Relaxed structures: Pm-3m RuAl(100) on R-3m NaLuS2(0001)

15 cells of RuAl(100) on 10 of NaLuS2(0001), with [012] along [1-100]; the film is strained by +0.5% and −3.3% in the plane and +1.7% along its normal. The learned potential PET-MAD placed the film on the substrate, for up to three pairs of terminations. DFT then relaxed up to 6 Å on each side of the interface, with the rest of the substrate held and the rest of the film rigid, and the same atoms of each slab alone.

The strained slab of Pm-3m RuAl(100) alone (60 Al and 60 Ru atoms), relaxed in r2SCAN+rVV10:
120
Lattice="-5.7972 -3.347 0 9.6621 -16.7352 0 0 0 25.6" pbc="T T F"
Ru -1.946 -5.377 7.109
Ru 5.838 -11.898 8.045
Ru -3.373 -7.23 8.024
Ru -3.541 -3.926 8.041
Ru -0.19 -3.863 8.031
Ru 3.162 -18.204 8.114
Ru 6.138 -18.137 8.122
Ru 6.114 -15.514 8.057
Ru 3.203 -15.44 8.112
Ru 0.147 -12.703 8.146
Ru 3.043 -12.502 8.121
Ru -0.071 -10.187 8.103
Ru 2.664 -9.594 8.065
Ru 2.962 -6.588 8.061
Ru -0.279 -1.155 8.09
Al 4.61 -13.844 9.483
Al 7.396 -13.559 9.46
Al -1.597 -8.46 9.536
Al 1.306 -8.215 9.514
Al -1.746 -5.584 9.519
Al 4.636 -16.76 9.626
Al 7.703 -16.551 9.567
Al 1.664 -14.063 9.586
Al 4.311 -10.872 9.593
Al 4.195 -8.109 9.591
Al 1.16 -5.432 9.552
Al -1.843 -2.626 9.57
Al 4.652 -19.533 9.688
Al 1.538 -11.184 9.653
Al 1.117 -2.405 9.657
Ru 6.223 -18.067 11.043
Ru 3.13 -15.394 11.04
Ru 6.097 -15.177 11.003
Ru 0.039 -12.722 11.03
Ru 5.941 -12.233 10.994
Ru -0.096 -9.841 10.995
Ru -3.167 -7.148 10.987
Ru -0.228 -6.928 11.013
Ru 2.742 -6.686 11.027
Ru -3.304 -4.186 10.975
Ru -0.346 -4.022 10.993
Ru 3.171 -18.234 11.074
Ru 3.04 -12.524 11.063
Ru 2.831 -9.576 11.075
Ru -0.478 -1.107 11.083
Al 4.569 -13.838 12.548
Al 1.443 -11.162 12.55
Al -1.645 -8.484 12.533
Al 1.305 -8.242 12.547
Al 4.288 -8.017 12.544
Al -1.782 -5.566 12.521
Al 1.196 -5.339 12.53
Al -4.866 -2.878 12.546
Al -1.892 -2.683 12.546
Al 1.087 -2.456 12.53
Al 4.68 -16.721 12.554
Al 7.618 -16.506 12.56
Al 1.573 -14.055 12.553
Al 7.462 -13.578 12.556
Al 4.412 -10.92 12.553
Ru 3.251 -18.288 14.036
Ru 6.214 -18.065 14.036
Ru 3.122 -15.387 14.036
Ru 6.086 -15.164 14.036
Ru 0.031 -12.71 14.036
Ru 2.994 -12.487 14.036
Ru 5.957 -12.263 14.036
Ru -0.098 -9.809 14.036
Ru 2.865 -9.586 14.036
Ru -3.19 -7.131 14.036
Ru -0.227 -6.908 14.036
Ru 2.736 -6.685 14.036
Ru -3.319 -4.231 14.036
Ru -0.356 -4.007 14.036
Ru -0.485 -1.107 14.036
Al 4.67 -16.726 15.509
Al 7.633 -16.503 15.509
Al 1.578 -14.048 15.509
Al 4.541 -13.825 15.509
Al 7.504 -13.602 15.509
Al 1.449 -11.148 15.509
Al 4.412 -10.924 15.509
Al -1.643 -8.47 15.509
Al 1.32 -8.247 15.509
Al 4.283 -8.024 15.509
Al -1.772 -5.569 15.509
Al 1.191 -5.346 15.509
Al -4.864 -2.891 15.509
Al -1.901 -2.668 15.509
Al 1.062 -2.445 15.509
Ru 3.252 -18.289 17.064
Ru 6.215 -18.066 17.064
Ru 3.123 -15.388 17.064
Ru 6.086 -15.165 17.064
Ru 0.031 -12.71 17.064
Ru 2.994 -12.487 17.064
Ru 5.957 -12.264 17.064
Ru -0.098 -9.81 17.064
Ru 2.865 -9.587 17.064
Ru -3.189 -7.132 17.064
Ru -0.226 -6.909 17.064
Ru 2.737 -6.686 17.064
Ru -3.318 -4.231 17.064
Ru -0.355 -4.008 17.064
Ru -0.484 -1.107 17.064
Al 4.669 -16.724 18.37
Al 7.632 -16.501 18.37
Al 1.577 -14.046 18.37
Al 4.54 -13.823 18.37
Al 7.504 -13.6 18.37
Al 1.449 -11.145 18.37
Al 4.412 -10.922 18.37
Al -1.643 -8.468 18.37
Al 1.32 -8.245 18.37
Al 4.283 -8.021 18.37
Al -1.772 -5.567 18.37
Al 1.191 -5.344 18.37
Al -4.864 -2.889 18.37
Al -1.901 -2.666 18.37
Al 1.062 -2.443 18.37

The interface (60 Al, 30 Lu, 30 Na, 60 Ru and 60 S atoms), relaxed in r2SCAN+rVV10:
240
Lattice="-5.7972 -3.347 0 9.6621 -16.7352 0 0 0 46.08" pbc="T T F"
Na 5.771 -16.749 7.105
Na 3.839 -13.402 7.105
Na 1.907 -10.055 7.105
Na -0.026 -6.708 7.105
Na -1.958 -3.361 7.105
S 3.857 -17.853 8.516
S 1.925 -14.506 8.516
S 5.8 -14.501 8.474
S -0.008 -11.159 8.516
S 3.867 -11.154 8.474
S -1.94 -7.812 8.516
S 1.935 -7.807 8.474
S -3.872 -4.465 8.516
S 0.002 -4.46 8.474
S -1.93 -1.113 8.474
Lu 5.773 -18.977 10.002
Lu 3.841 -15.63 10.002
Lu 7.743 -15.613 9.973
Lu 1.908 -12.283 10.002
Lu 5.81 -12.266 9.973
Lu -0.024 -8.936 10.002
Lu 3.878 -8.919 9.973
Lu -1.957 -5.589 10.002
Lu 1.946 -5.572 9.973
Lu 0.013 -2.224 9.973
S 5.809 -16.726 11.47
S 3.877 -13.379 11.47
S 7.716 -13.395 11.476
S 1.944 -10.032 11.47
S 5.783 -10.048 11.476
S 0.012 -6.685 11.47
S 3.851 -6.701 11.476
S 1.918 -3.354 11.476
S -1.921 -3.338 11.47
S -0.014 -0.007 11.476
Na 3.865 -17.851 13.251
Na 1.932 -14.504 13.251
Na 5.797 -14.504 13.251
Na 0 -11.157 13.251
Na 3.865 -11.157 13.251
Na -1.932 -7.81 13.251
Na 1.932 -7.81 13.251
Na -3.865 -4.463 13.251
Na 0 -4.463 13.251
Na -1.932 -1.116 13.251
S 3.865 -15.62 15.043
S 7.73 -15.62 15.043
S 1.932 -12.273 15.043
S 5.797 -12.273 15.043
S 0 -8.925 15.043
S 3.865 -8.925 15.043
S -1.932 -5.578 15.043
S 1.932 -5.578 15.043
S -3.865 -2.231 15.043
S 0 -2.231 15.043
Lu 5.797 -16.735 16.521
Lu 3.865 -13.388 16.521
Lu 7.73 -13.388 16.521
Lu 1.932 -10.041 16.521
Lu 5.797 -10.041 16.521
Lu 0 -6.694 16.521
Lu 3.865 -6.694 16.521
Lu -1.932 -3.347 16.521
Lu 1.932 -3.347 16.521
Lu 0 0 16.521
S 3.865 -17.851 17.999
S 1.932 -14.504 17.999
S 5.797 -14.504 17.999
S 0 -11.157 17.999
S 3.865 -11.157 17.999
S -1.932 -7.81 17.999
S 1.932 -7.81 17.999
S -3.865 -4.463 17.999
S 0 -4.463 17.999
S -1.932 -1.116 17.999
Na 3.865 -15.62 19.79
Na 7.73 -15.62 19.79
Na 1.932 -12.273 19.79
Na 5.797 -12.273 19.79
Na 0 -8.925 19.79
Na 3.865 -8.925 19.79
Na -1.932 -5.578 19.79
Na 1.932 -5.578 19.79
Na -3.865 -2.231 19.79
Na 0 -2.231 19.79
S 1.946 -16.727 21.594
S 5.793 -16.743 21.617
S 0.011 -13.376 21.592
S 3.865 -13.385 21.606
S -1.921 -10.036 21.582
S 1.924 -10.042 21.604
S -3.864 -6.687 21.589
S -0.004 -6.692 21.598
S -1.945 -3.355 21.614
S -5.787 -3.348 21.603
Lu 3.843 -17.863 23.087
Lu 1.92 -14.502 23.081
Lu 5.824 -14.486 23.073
Lu -0.022 -11.164 23.085
Lu 3.888 -11.133 23.073
Lu -1.951 -7.818 23.066
Lu 1.957 -7.792 23.061
Lu -3.888 -4.488 23.095
Lu 0.019 -4.451 23.076
Lu -1.907 -1.112 23.083
S 5.826 -12.251 24.543
S -0.026 -8.918 24.545
S 1.961 -5.562 24.542
S 3.848 -15.612 24.557
S 7.747 -15.614 24.554
S 1.926 -12.261 24.558
S 3.869 -8.908 24.553
S -1.937 -5.605 24.557
S -3.874 -2.262 24.566
S 0.003 -2.238 24.576
Na 5.795 -16.754 25.884
Na 3.917 -13.326 25.937
Na 1.889 -9.99 25.945
Na 0.072 -6.681 25.936
Na -1.934 -3.408 25.975
Al 2.472 -5.118 28.649
Al 2.982 -16.707 28.69
Al 8.903 -16.268 28.68
Al 5.843 -13.615 28.71
Al -0.251 -11.162 28.687
Al 2.74 -10.954 28.744
Al 5.696 -10.704 28.686
Al -0.389 -8.265 28.693
Al 2.624 -8.026 28.683
Al -3.468 -5.563 28.668
Al -0.496 -5.324 28.717
Al -3.615 -2.632 28.689
Al -0.583 -2.415 28.696
Al 5.957 -16.479 28.799
Al 2.821 -13.832 28.761
Ru 1.181 -9.588 29.938
Ru 1.053 -6.686 29.929
Ru -2.047 -3.985 29.925
Ru 4.517 -18.054 29.978
Ru 7.507 -17.839 29.98
Ru 1.431 -15.39 29.991
Ru 4.395 -15.152 30.005
Ru 7.382 -14.927 30.003
Ru 1.29 -12.485 30.004
Ru 4.284 -12.273 29.971
Ru -1.79 -9.808 29.964
Ru 4.148 -9.367 29.981
Ru -1.919 -6.904 29.955
Ru -4.998 -4.213 29.969
Ru 0.936 -3.778 29.968
Al 8.915 -16.28 31.542
Al -0.243 -11.133 31.534
Al 2.725 -10.92 31.537
Al 5.683 -10.702 31.545
Al -0.363 -8.241 31.517
Al 2.59 -8.02 31.522
Al -3.449 -5.558 31.52
Al -0.497 -5.34 31.514
Al 2.466 -5.123 31.519
Al -3.583 -2.662 31.531
Al -0.615 -2.446 31.528
Al 2.988 -16.716 31.551
Al 5.952 -16.502 31.553
Al 2.85 -13.817 31.555
Al 5.819 -13.599 31.553
Ru 4.533 -18.063 33.046
Ru 7.498 -17.842 33.043
Ru 1.304 -12.478 33.047
Ru 4.27 -12.257 33.046
Ru -1.786 -9.801 33.038
Ru 1.179 -9.577 33.035
Ru 4.14 -9.354 33.042
Ru -1.91 -6.904 33.033
Ru 1.049 -6.679 33.031
Ru -4.998 -4.228 33.041
Ru -2.037 -4.003 33.032
Ru 0.926 -3.781 33.036
Ru 1.437 -15.382 33.051
Ru 4.402 -15.159 33.05
Ru 7.368 -14.938 33.05
Al 2.984 -16.721 34.526
Al 5.947 -16.498 34.526
Al 8.91 -16.275 34.526
Al 2.856 -13.82 34.526
Al 5.819 -13.597 34.526
Al -0.236 -11.143 34.526
Al 2.727 -10.92 34.526
Al 5.69 -10.697 34.526
Al -0.365 -8.242 34.526
Al 2.598 -8.019 34.526
Al -3.457 -5.564 34.526
Al -0.494 -5.341 34.526
Al 2.469 -5.118 34.526
Al -3.586 -2.664 34.526
Al -0.623 -2.441 34.526
Ru 4.532 -18.059 36.032
Ru 7.495 -17.836 36.032
Ru 1.44 -15.381 36.032
Ru 4.403 -15.158 36.032
Ru 7.366 -14.935 36.032
Ru 1.311 -12.48 36.032
Ru 4.274 -12.257 36.032
Ru -1.781 -9.803 36.032
Ru 1.183 -9.58 36.032
Ru 4.146 -9.357 36.032
Ru -1.909 -6.902 36.032
Ru 1.054 -6.679 36.032
Ru -5.001 -4.224 36.032
Ru -2.038 -4.001 36.032
Ru 0.925 -3.778 36.032
Al 2.986 -16.72 37.521
Al 5.949 -16.497 37.521
Al 8.912 -16.274 37.521
Al 2.857 -13.819 37.521
Al 5.82 -13.596 37.521
Al -0.235 -11.142 37.521
Al 2.729 -10.918 37.521
Al 5.692 -10.695 37.521
Al -0.363 -8.241 37.521
Al 2.6 -8.018 37.521
Al -3.455 -5.563 37.521
Al -0.492 -5.34 37.521
Al 2.471 -5.117 37.521
Al -3.584 -2.662 37.521
Al -0.621 -2.439 37.521
Ru 4.533 -18.058 38.951
Ru 7.496 -17.835 38.951
Ru 1.441 -15.381 38.951
Ru 4.404 -15.158 38.951
Ru 7.367 -14.934 38.951
Ru 1.312 -12.48 38.951
Ru 4.275 -12.257 38.951
Ru -1.78 -9.802 38.951
Ru 1.183 -9.579 38.951
Ru 4.146 -9.356 38.951
Ru -1.909 -6.902 38.951
Ru 1.054 -6.678 38.951
Ru -5.001 -4.224 38.951
Ru -2.038 -4.001 38.951
Ru 0.925 -3.778 38.951

The strained slab of Pm-3m RuAl(100) alone (60 Al and 60 Ru atoms), relaxed in r2SCAN+rVV10:
120
Lattice="-5.7972 -3.347 0 9.6621 -16.7352 0 0 0 24" pbc="T T F"
Al 2.985 -16.72 6.884
Al 5.948 -16.496 6.884
Al 8.911 -16.273 6.884
Al 2.856 -13.819 6.884
Al 5.819 -13.596 6.884
Al -0.236 -11.141 6.884
Al 2.727 -10.918 6.884
Al 5.69 -10.695 6.884
Al -0.365 -8.24 6.884
Al 2.598 -8.017 6.884
Al -3.457 -5.563 6.884
Al -0.493 -5.34 6.884
Al 2.47 -5.116 6.884
Al -3.585 -2.662 6.884
Al -0.622 -2.439 6.884
Ru 4.531 -18.058 8.146
Ru 7.494 -17.835 8.146
Ru 1.439 -15.381 8.146
Ru 4.402 -15.158 8.146
Ru 7.365 -14.935 8.146
Ru 1.31 -12.48 8.146
Ru 4.273 -12.257 8.146
Ru -1.782 -9.802 8.146
Ru 1.181 -9.579 8.146
Ru 4.144 -9.356 8.146
Ru -1.911 -6.902 8.146
Ru 1.052 -6.678 8.146
Ru -5.002 -4.224 8.146
Ru -2.039 -4.001 8.146
Ru 0.924 -3.778 8.146
Al 2.985 -16.72 9.71
Al 5.948 -16.497 9.71
Al 8.911 -16.273 9.71
Al 2.856 -13.819 9.71
Al 5.819 -13.596 9.71
Al -0.236 -11.141 9.71
Al 2.727 -10.918 9.71
Al 5.69 -10.695 9.71
Al -0.365 -8.241 9.71
Al 2.598 -8.017 9.71
Al -3.457 -5.563 9.71
Al -0.493 -5.34 9.71
Al 2.47 -5.117 9.71
Al -3.585 -2.662 9.71
Al -0.622 -2.439 9.71
Ru 4.531 -18.058 11.216
Ru 7.494 -17.835 11.216
Ru 1.439 -15.381 11.216
Ru 4.402 -15.158 11.216
Ru 7.365 -14.935 11.216
Ru 1.31 -12.48 11.216
Ru 4.273 -12.257 11.216
Ru -1.782 -9.802 11.216
Ru 1.181 -9.579 11.216
Ru 4.144 -9.356 11.216
Ru -1.911 -6.902 11.216
Ru 1.052 -6.678 11.216
Ru -5.003 -4.224 11.216
Ru -2.039 -4.001 11.216
Ru 0.924 -3.778 11.216
Al 2.985 -16.72 12.701
Al 5.948 -16.497 12.701
Al 8.911 -16.274 12.701
Al 2.856 -13.819 12.701
Al 5.819 -13.596 12.701
Al -0.236 -11.142 12.701
Al 2.727 -10.918 12.701
Al 5.69 -10.695 12.701
Al -0.365 -8.241 12.701
Al 2.598 -8.018 12.701
Al -3.457 -5.563 12.701
Al -0.494 -5.34 12.701
Al 2.469 -5.117 12.701
Al -3.586 -2.662 12.701
Al -0.623 -2.439 12.701
Ru 4.532 -18.058 14.207
Ru 7.495 -17.834 14.207
Ru 1.44 -15.38 14.207
Ru 4.404 -15.157 14.207
Ru 7.367 -14.934 14.207
Ru 1.312 -12.479 14.207
Ru 4.275 -12.256 14.207
Ru -1.78 -9.802 14.207
Ru 1.183 -9.578 14.207
Ru 4.146 -9.355 14.207
Ru -1.909 -6.901 14.207
Ru 1.054 -6.678 14.207
Ru -5.001 -4.223 14.207
Ru -2.038 -4 14.207
Ru 0.925 -3.777 14.207
Al 2.987 -16.719 15.696
Al 5.949 -16.495 15.696
Al 8.913 -16.272 15.696
Al 2.858 -13.818 15.696
Al 5.821 -13.595 15.696
Al -0.234 -11.14 15.696
Al 2.729 -10.917 15.696
Al 5.692 -10.694 15.696
Al -0.363 -8.239 15.696
Al 2.6 -8.016 15.696
Al -3.455 -5.562 15.696
Al -0.492 -5.339 15.696
Al 2.471 -5.115 15.696
Al -3.584 -2.661 15.696
Al -0.621 -2.438 15.696
Ru 4.533 -18.057 17.126
Ru 7.496 -17.834 17.126
Ru 1.441 -15.379 17.126
Ru 4.404 -15.156 17.126
Ru 7.367 -14.933 17.126
Ru 1.312 -12.479 17.126
Ru 4.275 -12.255 17.126
Ru -1.78 -9.801 17.126
Ru 1.184 -9.578 17.126
Ru 4.146 -9.355 17.126
Ru -1.908 -6.9 17.126
Ru 1.055 -6.677 17.126
Ru -5 -4.222 17.126
Ru -2.037 -3.999 17.126
Ru 0.926 -3.776 17.126
